Relaxed structures: Y8Si5As

One point defect at a time was put into Y8Si5As: Si vacancy (site 2 of 2); Y vacancy (site 2 of 2). The perfect cell has 28 atoms. Its lattice was held, and the atoms relaxed.

Y8Si5As (I-4), relaxed in r2SCAN:
{"group": "I-4", "cell": {"a": 8.776, "c": 8.783}, "sites": [["As", "2d", 0, 0.5, 0.75], ["Si", "2a", 0, 0, 0], ["Si", "8g", 0.1256, 0.2498, 0.376], ["Y", "8g", 0.0664, 0.1827, 0.6912], ["Y", "8g", 0.0669, 0.3152, 0.0613]]}

Y8Si5As (I-4), relaxed in PBEsol:
{"group": "I-4", "cell": {"a": 8.661, "c": 8.665}, "sites": [["As", "2d", 0, 0.5, 0.75], ["Si", "2a", 0, 0, 0], ["Si", "8g", 0.1253, 0.2498, 0.3759], ["Y", "8g", 0.0677, 0.182, 0.6926], ["Y", "8g", 0.0681, 0.3168, 0.0594]]}

A neutral Si vacancy (site 2 of 2) in Y8Si5As (I-4), 28-atom cell, relaxed in r2SCAN:
27
Lattice="0 8.7762 0 8.7762 0 0 0 0 -8.7834" pbc="T T T"
Si 8.758 0.026 -8.722
Y 8.111 2.759 -8.218
Y 0.594 5.998 -8.229
Si 2.113 3.281 -7.661
Si 6.593 5.437 -7.682
Y 4.853 2.836 -7.127
Y 3.828 6.04 -7.102
As 4.472 0.029 -6.567
Y 1.718 0.563 -6.132
Y 7.25 8.199 -6.052
Si 1.151 6.589 -5.483
Y 7.236 4.952 -4.957
Y 1.747 3.829 -4.868
Si 4.481 4.351 -4.396
Y 3.83 7.098 -3.858
Y 4.854 1.559 -3.822
Si 2.1 1.111 -3.339
Si 6.6 7.73 -3.315
Y 8.11 1.606 -2.722
Y 0.589 7.188 -2.732
As 8.762 4.368 -2.28
Y 5.988 4.958 -1.702
Y 2.757 3.808 -1.626
Si 5.45 2.199 -1.087
Si 3.286 6.586 -1.087
Y 2.734 0.594 -0.595
Y 6.001 8.204 -0.515

A neutral Si vacancy (site 2 of 2) in Y8Si5As (I-4), 28-atom cell, relaxed in PBEsol:
27
Lattice="0 8.6609 0 8.6609 0 0 0 0 -8.665" pbc="T T T"
Si 8.647 0.023 -8.625
Y 7.994 2.733 -8.127
Y 0.593 5.905 -8.141
Si 2.082 3.243 -7.552
Si 6.502 5.382 -7.58
Y 4.806 2.815 -7.021
Y 3.762 5.954 -6.992
As 4.416 0.034 -6.481
Y 1.683 0.567 -6.065
Y 7.164 8.076 -5.978
Si 1.132 6.502 -5.41
Y 7.157 4.897 -4.88
Y 1.707 3.769 -4.781
Si 4.425 4.291 -4.337
Y 4.804 1.519 -3.787
Y 3.763 7.023 -3.824
Si 2.072 1.092 -3.294
Si 6.509 7.609 -3.267
Y 7.989 1.582 -2.676
Y 0.59 7.099 -2.676
As 8.651 4.312 -2.221
Y 5.905 4.91 -1.692
Y 2.733 3.744 -1.62
Si 5.377 2.171 -1.074
Si 3.246 6.499 -1.074
Y 2.719 0.597 -0.566
Y 5.911 8.082 -0.493

A neutral Y vacancy (site 2 of 2) in Y8Si5As (I-4), 28-atom cell, relaxed in r2SCAN:
27
Lattice="0 8.7762 0 8.7762 0 0 0 0 -8.7834" pbc="T T T"
Si 0.011 0.039 -8.778
Y 8.165 2.794 -8.269
Y 0.618 6.043 -8.348
Si 2.159 3.297 -7.687
Si 6.558 5.524 -7.702
Y 4.936 2.866 -7.081
Y 3.821 6.127 -6.767
As 4.415 0.117 -6.673
Y 1.622 0.561 -6.051
Y 7.186 8.182 -6.067
Si 0.998 6.551 -5.608
Si 7.674 2.186 -5.515
Y 1.616 3.785 -4.919
Y 7.151 4.951 -4.938
Si 4.4 4.248 -4.334
Y 4.845 1.292 -3.834
Si 2.074 1.203 -3.272
Si 6.714 7.616 -3.287
Y 0.914 7.156 -2.853
Y 8.11 1.574 -2.744
As 8.766 4.414 -2.227
Y 2.771 3.801 -1.659
Y 5.93 5.04 -1.744
Si 5.464 2.208 -1.112
Si 3.349 6.559 -0.959
Y 2.778 0.581 -0.525
Y 6.033 8.207 -0.536

A neutral Y vacancy (site 2 of 2) in Y8Si5As (I-4), 28-atom cell, relaxed in PBEsol:
27
Lattice="0 8.6609 0 8.6609 0 0 0 0 -8.665" pbc="T T T"
Y 0.62 5.956 -8.261
Y 8.047 2.774 -8.175
Si 2.129 3.27 -7.578
Si 6.477 5.456 -7.594
Y 4.879 2.844 -6.974
Y 3.765 6.047 -6.653
As 4.355 0.121 -6.591
Y 1.587 0.569 -5.988
Y 7.093 8.065 -6.003
Si 0.972 6.464 -5.542
Si 7.566 2.153 -5.445
Y 7.068 4.886 -4.856
Y 1.577 3.729 -4.838
Si 4.339 4.196 -4.251
Y 4.784 1.255 -3.793
Si 2.041 1.191 -3.227
Si 6.618 7.499 -3.247
Y 0.917 7.065 -2.811
Y 7.984 1.546 -2.699
As 8.654 4.352 -2.204
Y 5.863 4.969 -1.714
Y 2.741 3.74 -1.639
Si 5.386 2.177 -1.095
Si 3.329 6.474 -0.953
Y 2.756 0.587 -0.508
Y 5.95 8.092 -0.513
Si 0.016 0.042 -0.007
